Relaxed structures from a DFT study of these cases:
- an O vacancy near the interface of monoclinic HfO2(001) on amorphous SiO2
- an O vacancy with added 2 H near the interface of monoclinic HfO2(001) on amorphous SiO2

They can include metastable forms and reference structures, such as a clean host or a free molecule. Learned potentials proposed many of the starting structures, and made any amorphous part.

A periodic cell (H2Hf50O177Si39), relaxed in r2SCAN:
268
Lattice="11.4649 0 0 0.1224 11.5557 0 0 0 26.6217" pbc="T T T"
O 0.578 4.072 0.017
O 2.89 8.658 0.042
O 10.591 1.78 0.064
O 7.952 8.89 0.112
O 1.19 6.751 0.175
O 3.503 11.399 0.191
O 6.137 4.21 0.305
O 0.608 9.335 0.487
O 7.456 0.332 0.592
O 9.669 5.29 0.556
O 5.473 7.089 0.709
Hf 5.673 11.471 0.736
H 2.809 2.55 0.883
Hf 3.573 6.802 0.915
Hf 10.013 9.031 0.965
Hf 0.867 2.222 1.197
Hf 7.765 4.519 1.227
Hf 9.146 0.817 1.369
Hf 4.758 3.249 1.442
Hf 0.165 5.59 1.567
Hf 2.441 10.099 1.56
Hf 6.842 8.023 1.671
O 1.254 0.333 1.781
O 8.342 2.715 1.786
O 3.661 4.961 1.796
O 5.895 9.771 1.906
O 10.659 7.368 1.99
O 5.505 1.467 2.388
O 7.765 6.193 2.446
O 10.158 10.717 2.369
O 0.957 3.786 2.524
O 3.312 8.374 2.549
O 10.863 1.773 2.706
O 8.645 8.69 2.716
O 6.339 4.041 2.829
O 1.683 6.299 2.818
O 3.885 10.981 2.794
O 10.367 5.136 3.229
O 8.172 0.577 3.264
O 3.62 2.905 3.309
O 1.265 9.754 3.265
O 5.905 7.597 3.483
Hf 0.234 0.029 3.642
Hf 7.176 2.307 3.692
Hf 2.64 4.654 3.709
Hf 9.523 6.986 3.699
Hf 4.864 9.37 3.754
Hf 4 1.073 4.05
Hf 10.894 3.37 4.136
Hf 1.791 7.951 4.124
Hf 8.692 10.323 4.086
Hf 6.341 5.714 4.175
O 1.96 0.811 4.406
O 8.887 3.053 4.495
O 4.347 5.422 4.488
O 6.681 10.043 4.463
O 11.249 7.577 4.559
O 5.898 1.333 5.045
O 10.57 10.569 5.03
O 1.333 3.65 5.1
O 8.246 5.946 5.106
O 3.667 8.267 5.154
O 11.168 1.483 5.325
O 6.627 3.797 5.388
O 2.083 6.094 5.415
O 8.972 8.404 5.371
O 4.401 10.741 5.358
O 3.619 2.033 5.937
O 1.382 8.985 5.919
O 8.303 11.321 5.917
O 10.522 4.395 5.953
O 5.981 6.614 6.054
Hf 1.609 1.749 6.288
Hf 8.507 4.069 6.343
Hf 10.871 8.631 6.341
Hf 6.305 10.974 6.304
Hf 3.95 6.37 6.382
Hf 9.925 0.432 6.703
Hf 5.343 2.764 6.723
Hf 3.126 9.666 6.745
Hf 0.791 5.075 6.787
Hf 7.726 7.362 6.787
O 2.147 11.453 7.038
O 8.987 2.248 7.128
O 4.383 4.545 7.14
O 6.74 9.139 7.107
O 11.332 6.867 7.233
O 10.897 10.29 7.637
O 6.23 1.059 7.663
O 1.672 3.363 7.712
O 8.593 5.665 7.761
O 4.022 7.97 7.767
O 0.115 1.303 7.947
O 4.798 10.531 7.938
O 7.035 3.637 7.996
O 2.462 5.93 8.045
O 9.369 8.204 8.037
O 8.838 0.089 8.514
O 2.021 9.308 8.51
O 4.307 2.448 8.556
O 11.169 4.715 8.622
O 6.683 7.044 8.685
Hf 7.923 1.881 8.903
Hf 5.68 8.816 8.947
Hf 1.099 11.121 8.877
Hf 3.334 4.218 8.981
Hf 10.242 6.522 9.072
Hf 4.716 0.607 9.289
Hf 0.175 2.903 9.373
Hf 7.111 5.215 9.433
Hf 9.39 9.844 9.356
Hf 2.503 7.564 9.459
O 2.717 0.263 9.667
O 7.404 9.542 9.732
O 9.651 2.442 9.865
O 5.104 4.904 9.863
O 0.539 7.108 9.924
O 11.269 10.133 10.202
O 6.603 0.845 10.256
O 2.037 3.181 10.307
O 8.974 5.378 10.389
O 4.439 7.74 10.396
O 0.47 0.997 10.547
O 7.34 3.296 10.537
O 5.146 10.237 10.518
O 2.836 5.607 10.646
O 9.698 7.915 10.738
O 4.327 1.615 11.084
O 2.115 8.844 11.115
O 8.977 10.962 11.139
O 11.262 3.872 11.262
Hf 2.322 1.214 11.534
O 6.722 6.12 11.519
Hf 9.221 3.624 11.586
Hf 4.715 5.925 11.637
Hf 7.067 10.464 11.609
Hf 0.116 8.251 11.719
Hf 6.14 2.199 11.799
Hf 10.762 11.539 11.833
Hf 3.861 9.47 11.905
Hf 1.559 4.596 12.044
Hf 8.41 7.029 12.384
O 7.531 8.765 12.379
O 3.027 11.145 12.358
O 5.013 3.858 12.492
O 1.462 6.879 12.58
O 11.012 9.838 12.713
O 9.647 1.659 12.796
O 7.217 0.669 12.883
O 2.544 2.893 12.855
O 4.008 7.721 13.014
O 7.616 3.074 13.055
O 9.351 4.949 13.069
O 5.458 10.507 13.095
O 0.702 0.666 13.153
O 10.478 7.08 13.203
O 3.29 5.399 13.283
O 4.782 1.598 13.621
Si 4.003 3.104 13.55
Si 2.716 6.892 13.601
Si 8.259 1.705 13.651
O 0.474 4.787 13.671
Si 10.576 5.578 13.943
Si 5.031 0.046 14.251
O 1.597 9.83 14.276
O 8.024 6.906 14.356
Si 0.834 11.3 14.473
O 3.892 3.535 15.06
O 2.29 7.41 15.079
O 3.927 11.042 15.102
O 10.785 11.043 15.053
O 8.213 1.669 15.276
O 6.148 0.234 15.391
O 8.945 9.116 15.44
O 10.331 5.335 15.529
Si 1.595 8.804 15.547
O 1.52 0.42 15.727
Si 8.205 7.684 15.739
O 11.507 8.656 15.958
Si 10.314 9.775 15.962
Si 6.895 1.381 16.232
Si 2.896 11.127 16.328
O 6.01 2.741 16.413
O 6.766 7.902 16.423
Si 4.621 3.589 16.487
O 2.43 9.602 16.7
O 4.808 5.16 16.797
O 9.048 6.956 16.952
Si 10.22 5.851 17.055
O 3.55 2.974 17.517
O 0.176 6.49 17.491
O 10.097 10.293 17.46
O 3.401 0.327 17.6
O 7.188 0.787 17.706
O 4.565 7.7 17.672
Si 6.07 8.325 17.802
Si 4.208 6.136 17.95
O 6.26 9.918 17.912
O 2.629 5.941 18.131
O 9.927 4.738 18.241
Si 3.053 1.715 18.376
O 1.462 1.76 18.63
Si 1.188 6.319 18.73
Si 6.986 11.108 18.735
Si 9.999 10.575 19.03
O 6.656 7.693 19.194
O 10.714 0.36 19.343
O 4.974 5.666 19.293
O 8.418 10.705 19.398
O 1.288 7.696 19.546
O 3.904 1.768 19.734
Si 10.644 4.391 19.688
O 0.607 5.164 19.703
Si 0.325 1.482 19.757
O 10.928 2.825 19.921
O 10.686 9.363 19.866
O 5.91 11.458 19.886
Si 6.141 6.445 20.088
O 1.751 10.101 20.345
O 7.376 5.466 20.381
Si 0.67 8.882 20.419
Si 4.744 0.806 20.719
O 9.768 4.841 20.98
O 1.127 1.008 21.104
O 5.466 6.853 21.518
Si 2.097 11.219 21.474
O 3.707 11.507 21.514
O 5.714 1.708 21.633
Si 8.3 4.992 21.62
O 5.214 4.225 22.012
O 0.5 8.405 21.969
O 7.708 3.564 22.189
Si 6.192 3.008 22.45
Si 5.019 5.726 22.594
O 8.263 6.15 22.784
O 1.509 10.598 22.869
O 3.516 5.836 23.102
Si 0.641 9.27 23.328
O 5.947 5.855 23.916
O 10.66 9.698 23.89
O 6.002 2.559 24.002
Si 7.35 6.61 24.068
O 10.254 0.627 24.284
O 1.574 4.873 24.288
O 7.103 8.188 24.294
O 3.679 1.165 24.448
O 11.315 2.935 24.381
Si 3.13 5.152 24.529
O 1.296 8.414 24.545
O 8.241 10.471 24.495
O 10.574 5.407 24.753
H 2.539 10.545 24.75
Si 9.797 10.738 24.765
Si 4.692 2.363 24.928
O 3.843 3.728 24.869
Si 0.289 4.349 25.038
Si 11.199 1.555 25.171
Si 7.253 9.463 25.312
Si 2.719 0.246 25.375
O 8.078 6.046 25.418
O 1.271 1.092 25.644
O 3.484 6.123 25.719
O 5.923 10.246 25.748
Si 9.653 6.2 25.805
O 10.141 7.702 26.005
Si 1.381 8.235 26.155
O 5.079 1.895 26.441
O 9.979 10.748 26.381

A periodic cell (H2Hf50O177Si39, charge +2), relaxed in r2SCAN:
268
Lattice="11.4649 0 0 0.1224 11.5557 0 0 0 26.6217" pbc="T T T"
O 0.544 4.134 0.026
O 10.227 1.929 0.127
O 7.906 8.751 0.07
O 3.858 10.892 0.053
O 1.335 6.826 0.227
O 0.754 9.348 0.443
O 9.69 5.28 0.542
O 7.368 0.157 0.631
O 2.834 2.406 0.739
O 5.405 6.996 0.696
Hf 3.483 6.668 0.954
Hf 10.001 9.015 0.999
Hf 5.494 0.01 1.065
Hf 0.74 2.168 1.052
Hf 7.778 4.493 1.112
Hf 9.072 0.766 1.393
Hf 4.623 3.167 1.555
Hf 0.173 5.55 1.586
Hf 6.8 7.927 1.644
Hf 2.385 10.174 1.574
O 1.244 0.32 1.782
O 8.236 2.723 1.766
O 3.699 4.915 1.853
O 5.893 9.695 1.865
O 10.709 7.376 1.988
O 7.763 6.119 2.359
O 3.263 8.404 2.382
O 10.132 10.688 2.392
O 5.496 1.465 2.472
O 0.947 3.762 2.511
O 10.803 1.731 2.687
O 6.283 4.05 2.689
O 8.618 8.648 2.674
O 3.951 11.04 2.721
O 1.747 6.276 2.778
O 10.378 5.13 3.206
O 8.118 0.579 3.287
O 3.592 2.864 3.32
O 1.289 9.776 3.273
O 5.874 7.553 3.45
Hf 0.196 0.047 3.669
Hf 7.175 2.35 3.718
Hf 9.522 6.973 3.693
Hf 4.859 9.339 3.722
Hf 2.588 4.63 3.763
Hf 10.902 3.342 4.118
Hf 1.763 7.944 4.108
Hf 8.668 10.296 4.101
Hf 3.96 1.042 4.164
Hf 6.316 5.677 4.167
O 1.943 0.777 4.426
O 6.645 10.025 4.431
O 8.888 3.066 4.458
O 4.332 5.365 4.488
O 11.242 7.558 4.545
O 10.556 10.564 5.027
O 5.889 1.34 5.067
O 1.326 3.617 5.107
O 8.232 5.941 5.057
O 3.643 8.25 5.072
O 11.15 1.478 5.314
O 6.622 3.795 5.333
O 8.965 8.397 5.337
O 4.378 10.722 5.323
O 2.065 6.073 5.391
O 10.518 4.384 5.926
O 1.371 8.954 5.901
O 8.284 11.278 5.915
O 3.596 2.021 5.972
O 5.966 6.597 6.018
Hf 1.573 1.734 6.332
Hf 8.514 4.066 6.34
Hf 6.286 10.96 6.316
Hf 3.936 6.346 6.381
Hf 10.855 8.621 6.352
Hf 9.902 0.415 6.722
Hf 3.104 9.648 6.744
Hf 5.349 2.759 6.755
Hf 0.772 5.064 6.813
Hf 7.708 7.352 6.782
O 2.135 11.433 7.031
O 8.965 2.236 7.101
O 4.386 4.538 7.138
O 6.722 9.124 7.079
O 11.326 6.86 7.223
O 10.891 10.271 7.632
O 6.223 1.036 7.666
O 1.66 3.345 7.72
O 8.586 5.654 7.73
O 4.015 7.958 7.724
O 0.101 1.286 7.942
O 4.784 10.52 7.917
O 7.023 3.627 7.974
O 2.456 5.912 8.032
O 9.354 8.196 8.011
O 8.837 0.085 8.512
O 2.017 9.295 8.496
O 4.314 2.447 8.559
O 11.156 4.706 8.609
O 6.676 7.035 8.657
Hf 7.917 1.874 8.916
Hf 5.673 8.809 8.946
Hf 1.097 11.109 8.895
Hf 3.333 4.213 9
Hf 10.229 6.52 9.079
Hf 4.708 0.597 9.306
Hf 0.167 2.896 9.396
Hf 7.1 5.211 9.445
Hf 9.386 9.825 9.374
Hf 2.497 7.553 9.468
O 2.708 0.271 9.656
O 7.393 9.546 9.712
O 9.642 2.442 9.853
O 5.099 4.893 9.867
O 0.534 7.09 9.916
O 11.273 10.127 10.202
O 6.603 0.847 10.259
O 2.038 3.182 10.313
O 8.975 5.368 10.367
O 4.443 7.739 10.372
O 7.335 3.297 10.535
O 5.14 10.24 10.507
O 0.465 0.994 10.551
O 2.841 5.611 10.649
O 9.691 7.927 10.706
O 4.325 1.614 11.084
O 2.122 8.828 11.103
O 8.984 10.952 11.138
O 11.259 3.865 11.257
O 6.722 6.114 11.502
Hf 2.318 1.219 11.552
Hf 9.217 3.62 11.598
Hf 7.063 10.477 11.609
Hf 4.713 5.916 11.657
Hf 0.116 8.245 11.715
Hf 6.135 2.201 11.817
Hf 3.869 9.465 11.906
Hf 10.769 11.534 11.856
Hf 1.564 4.592 12.058
O 3.02 11.133 12.329
Hf 8.389 7.037 12.409
O 7.51 8.767 12.36
O 5.015 3.868 12.513
O 1.46 6.88 12.59
O 11.025 9.826 12.711
O 9.65 1.659 12.791
O 7.223 0.668 12.883
O 2.556 2.896 12.87
O 4.017 7.696 12.99
O 7.623 3.068 13.059
O 9.338 4.958 13.066
O 5.454 10.521 13.089
O 0.727 0.682 13.155
O 10.464 7.086 13.17
O 3.28 5.393 13.3
O 4.801 1.609 13.624
Si 4.009 3.114 13.586
Si 2.716 6.894 13.611
Si 8.267 1.699 13.663
O 0.458 4.778 13.651
Si 10.575 5.594 13.926
Si 5.051 0.055 14.263
O 1.626 9.868 14.285
O 7.989 6.922 14.363
Si 0.871 11.338 14.496
O 10.807 11.075 15.027
O 3.896 3.518 15.105
O 2.311 7.444 15.079
O 3.934 11.072 15.104
O 8.234 1.653 15.283
O 6.17 0.231 15.401
O 8.987 9.107 15.381
O 10.375 5.41 15.513
Si 1.624 8.842 15.557
Si 8.205 7.713 15.743
O 1.547 0.45 15.76
Si 10.327 9.802 15.93
O 11.535 8.701 15.963
Si 6.917 1.375 16.252
O 6.052 2.751 16.405
Si 2.933 11.158 16.357
Si 4.665 3.595 16.519
O 6.793 8.007 16.451
O 2.461 9.631 16.715
O 4.847 5.173 16.811
Si 10.233 5.891 17.045
O 9.026 6.959 16.951
O 10.043 10.341 17.408
O 0.141 6.587 17.546
O 3.483 0.341 17.62
O 3.653 2.984 17.608
O 7.181 0.789 17.736
O 4.591 7.715 17.681
Si 4.207 6.157 17.939
Si 6.087 8.346 17.85
O 2.619 5.997 18.048
O 6.242 9.934 18.049
O 9.982 4.697 18.151
Si 3.158 1.709 18.447
O 1.568 1.731 18.689
Si 1.204 6.333 18.728
Si 7.018 11.134 18.807
Si 10.029 10.571 18.989
O 6.662 7.648 19.222
O 10.809 0.304 19.322
O 4.9 5.681 19.326
O 8.469 10.731 19.425
Si 10.709 4.333 19.582
O 0.672 5.097 19.626
O 1.327 7.64 19.66
Si 0.388 1.443 19.761
O 3.992 1.746 19.828
O 10.717 9.314 19.751
O 10.963 2.773 19.855
O 6.02 11.52 20.024
Si 6.132 6.387 20.084
O 7.346 5.356 20.3
Si 0.655 8.874 20.422
O 1.75 10.082 20.429
O 9.808 4.799 20.846
Si 4.778 0.778 20.851
O 1.136 0.993 21.152
Si 8.335 4.818 21.453
Si 2.098 11.21 21.546
O 5.525 6.755 21.568
O 3.715 11.466 21.596
O 5.643 1.587 21.965
O 7.811 3.347 21.959
O 0.349 8.496 21.983
O 5.359 4.138 22.128
Si 6.347 2.916 22.524
Si 5.078 5.639 22.647
O 8.306 5.879 22.707
O 1.538 10.612 22.977
O 3.572 5.7 23.18
Si 0.542 9.357 23.325
O 10.587 9.825 23.935
O 5.994 5.83 23.99
Si 7.482 6.417 23.975
O 7.422 8.021 24.116
O 6.516 2.723 24.16
H 3.608 10.028 24.187
O 1.707 4.397 24.297
O 9.928 0.745 24.367
O 10.856 3.128 24.437
O 1.189 8.405 24.488
Si 3.212 4.896 24.551
O 8.093 10.443 24.607
O 4.143 3.568 24.819
O 10.868 5.652 24.783
Si 9.663 10.802 24.817
Si 0.296 4.327 25.023
Si 10.876 1.723 25.222
Si 7.293 9.184 25.222
Si 5.54 3.002 25.404
O 8.207 5.896 25.353
O 5.707 9.533 25.51
Si 4.091 9.746 25.528
O 0.905 1.407 25.738
O 3.443 5.826 25.812
Si 9.753 6.212 25.793
O 10.159 7.735 26.039
Si 1.386 8.227 26.056
O 3.075 8.596 26.249
O 5.175 1.785 26.445
O 9.921 10.739 26.434
H 2.973 2.028 26.479
O 6.153 4.011 26.592

A periodic cell (H2Hf50O177Si39, charge +3, net moment 1 μB), relaxed in r2SCAN:
268
Lattice="11.4649 0 0 0.1224 11.5557 0 0 0 26.6217" pbc="T T T"
O 0.518 4.058 0.004
O 10.313 1.854 0.109
O 7.765 8.882 0.079
O 3.926 11.105 0.134
O 1.228 6.694 0.201
O 9.601 5.171 0.522
O 0.601 9.275 0.494
O 7.339 0.247 0.614
O 2.922 2.428 0.59
O 5.531 6.795 0.652
Hf 3.582 6.735 0.834
Hf 0.791 2.091 1.041
Hf 7.667 4.42 1.045
Hf 9.997 8.974 1.008
Hf 5.684 11.376 1.255
Hf 9.084 0.741 1.383
Hf 2.463 10.047 1.529
Hf 0.142 5.478 1.579
Hf 6.861 7.82 1.647
O 1.307 0.255 1.728
O 8.252 2.728 1.746
Hf 4.493 3.269 1.664
O 3.602 5.004 1.898
O 5.887 9.552 1.92
O 10.629 7.285 1.953
O 7.773 6.018 2.333
O 5.418 1.475 2.398
O 10.093 10.648 2.386
O 0.94 3.676 2.488
O 3.307 8.298 2.495
O 6.23 4.03 2.646
O 10.82 1.651 2.658
O 8.601 8.584 2.679
O 3.984 10.925 2.764
O 1.58 6.231 2.87
O 8.046 0.522 3.238
O 10.365 5.062 3.224
O 1.294 9.707 3.215
O 3.493 2.835 3.34
O 5.892 7.47 3.436
Hf 0.336 11.522 3.636
Hf 7.15 2.307 3.692
Hf 9.519 6.9 3.7
Hf 2.513 4.649 3.809
Hf 4.845 9.229 3.795
Hf 10.878 3.274 4.113
Hf 1.746 7.906 4.129
Hf 8.658 10.245 4.11
Hf 3.932 0.985 4.168
Hf 6.288 5.623 4.199
O 1.931 0.706 4.426
O 6.636 9.969 4.442
O 8.862 2.986 4.452
O 4.3 5.309 4.514
O 11.212 7.544 4.54
O 5.866 1.295 5.024
O 10.551 10.522 5.007
O 1.288 3.582 5.114
O 8.21 5.893 5.06
O 3.636 8.189 5.142
O 11.146 1.427 5.303
O 6.601 3.741 5.312
O 8.942 8.362 5.345
O 4.367 10.678 5.348
O 2.044 6.043 5.431
O 10.492 4.332 5.924
O 1.353 8.942 5.897
O 8.274 11.255 5.895
O 3.579 1.976 5.961
O 5.947 6.563 6.026
Hf 1.551 1.696 6.338
Hf 8.495 4.025 6.341
Hf 6.276 10.92 6.325
Hf 3.915 6.309 6.419
Hf 10.837 8.592 6.357
Hf 9.892 0.384 6.719
Hf 5.325 2.72 6.756
Hf 0.738 5.023 6.83
Hf 7.697 7.318 6.794
Hf 3.086 9.612 6.777
O 2.128 11.406 7.047
O 8.957 2.203 7.103
O 6.711 9.093 7.09
O 4.379 4.499 7.154
O 11.308 6.829 7.225
O 10.874 10.244 7.63
O 6.206 1.005 7.653
O 1.642 3.307 7.723
O 8.57 5.617 7.73
O 3.998 7.92 7.764
O 0.083 1.255 7.94
O 4.774 10.483 7.936
O 7.006 3.593 7.965
O 9.339 8.165 8.022
O 2.442 5.872 8.052
O 8.816 0.052 8.506
O 1.989 9.261 8.508
O 4.293 2.409 8.554
O 11.138 4.678 8.617
O 6.666 7.007 8.664
Hf 7.909 1.847 8.918
Hf 1.083 11.083 8.904
Hf 3.326 4.183 9.016
Hf 5.663 8.78 8.969
Hf 10.22 6.498 9.092
Hf 4.694 0.567 9.314
Hf 0.155 2.868 9.404
Hf 7.09 5.182 9.447
Hf 9.37 9.8 9.382
Hf 2.491 7.523 9.492
O 2.697 0.234 9.672
O 7.382 9.519 9.729
O 9.63 2.419 9.858
O 5.09 4.87 9.875
O 0.522 7.065 9.934
O 11.257 10.104 10.209
O 6.59 0.828 10.258
O 2.025 3.16 10.319
O 8.965 5.348 10.366
O 4.438 7.716 10.393
O 0.455 0.973 10.548
O 7.326 3.277 10.528
O 5.133 10.22 10.528
O 2.833 5.592 10.664
O 9.678 7.907 10.723
O 4.314 1.604 11.083
O 2.117 8.817 11.114
O 8.972 10.937 11.141
O 11.251 3.851 11.262
O 6.721 6.099 11.515
Hf 2.308 1.205 11.557
Hf 9.21 3.616 11.598
Hf 7.053 10.464 11.624
Hf 4.711 5.904 11.669
Hf 0.109 8.234 11.729
Hf 6.124 2.19 11.814
Hf 3.86 9.458 11.926
Hf 10.756 11.52 11.856
Hf 1.552 4.581 12.071
Hf 8.387 7.032 12.423
O 7.502 8.759 12.38
O 3.025 11.132 12.355
O 5.008 3.856 12.515
O 1.458 6.876 12.611
O 11.024 9.821 12.726
O 9.647 1.653 12.782
O 7.218 0.664 12.887
O 2.546 2.886 12.873
O 7.616 3.066 13.046
O 4.021 7.686 13.003
O 0.72 0.684 13.144
O 9.329 4.952 13.08
O 5.455 10.516 13.115
O 10.464 7.077 13.18
O 3.276 5.383 13.314
O 4.789 1.602 13.627
Si 3.998 3.106 13.585
Si 2.72 6.887 13.624
Si 8.266 1.702 13.65
O 0.446 4.768 13.665
Si 10.566 5.587 13.942
Si 5.056 0.059 14.28
O 1.642 9.886 14.292
O 8.035 6.957 14.394
Si 0.879 11.352 14.49
O 10.825 11.091 15.048
O 3.884 3.511 15.105
O 2.33 7.456 15.092
O 3.962 11.065 15.151
O 8.251 1.685 15.272
O 6.177 0.277 15.413
O 10.376 5.412 15.538
O 8.982 9.171 15.471
Si 1.631 8.851 15.556
O 1.562 0.486 15.74
Si 8.233 7.745 15.775
O 11.537 8.688 15.934
Si 10.364 9.822 15.961
Si 6.934 1.432 16.237
O 6.067 2.806 16.397
Si 2.921 11.18 16.364
Si 4.674 3.64 16.498
O 6.81 8.015 16.47
O 2.429 9.661 16.735
O 4.842 5.224 16.761
O 9.06 6.993 16.983
Si 10.259 5.918 17.062
O 0.181 6.61 17.541
O 10.208 10.352 17.469
O 3.426 0.379 17.647
O 3.674 3.037 17.611
O 4.591 7.79 17.647
O 7.227 0.869 17.728
Si 6.078 8.442 17.823
Si 4.25 6.219 17.901
O 6.253 10.037 17.96
O 2.667 6.045 18.069
O 10.021 4.754 18.211
Si 3.151 1.773 18.438
O 1.567 1.842 18.742
Si 1.248 6.389 18.719
Si 7.054 11.191 18.758
Si 10.077 10.646 19.027
O 4.998 5.755 19.263
O 6.617 7.842 19.251
O 10.811 0.414 19.382
O 8.498 10.768 19.388
O 1.359 7.732 19.62
Si 10.746 4.452 19.653
O 0.725 5.187 19.666
Si 0.386 1.559 19.806
O 3.992 1.784 19.822
O 10.774 9.448 19.896
O 5.932 0.002 19.99
O 10.988 2.892 19.991
Si 6.139 6.543 20.079
O 7.426 5.617 20.325
Si 0.727 8.93 20.444
O 1.856 10.117 20.514
Si 4.863 0.866 20.809
O 9.873 5.01 20.904
O 1.172 1.05 21.193
Si 8.382 5.035 21.476
O 5.444 6.864 21.539
Si 2.217 11.325 21.486
O 3.682 0.014 21.64
O 5.742 1.694 21.885
O 7.865 3.526 21.858
O 5.361 4.235 21.957
O 0.542 8.518 22.025
Si 6.404 3.075 22.387
Si 5.017 5.693 22.564
O 8.276 6.034 22.783
O 3.507 5.665 23.095
O 1.625 10.69 23.071
Si 0.602 9.233 23.431
H 1.61 11.357 23.791
O 5.9 5.831 23.932
O 6.557 2.946 24.017
Si 7.354 6.485 24.032
O 10.704 9.807 23.985
O 7.17 8.074 24.233
O 10.02 0.705 24.316
O 1.636 4.458 24.274
O 10.855 3.104 24.412
Si 3.17 4.878 24.478
O 8.21 10.412 24.471
O 1.287 8.363 24.58
O 4.042 3.48 24.683
O 10.749 5.619 24.795
Si 9.725 10.792 24.82
Si 0.24 4.334 25.026
Si 10.927 1.703 25.191
Si 5.443 2.821 25.158
Si 7.251 9.351 25.215
Si 4.617 11.261 25.258
O 8.05 5.871 25.403
O 5.809 10.136 25.389
O 5.149 1.219 25.471
O 0.973 1.329 25.623
O 3.469 5.779 25.753
Si 9.628 6.153 25.816
O 9.953 7.697 26.039
Si 1.375 8.169 26.191
H 2.931 2.272 26.255
O 9.89 10.736 26.434
O 5.946 3.483 26.601
O 2.914 8.592 26.595
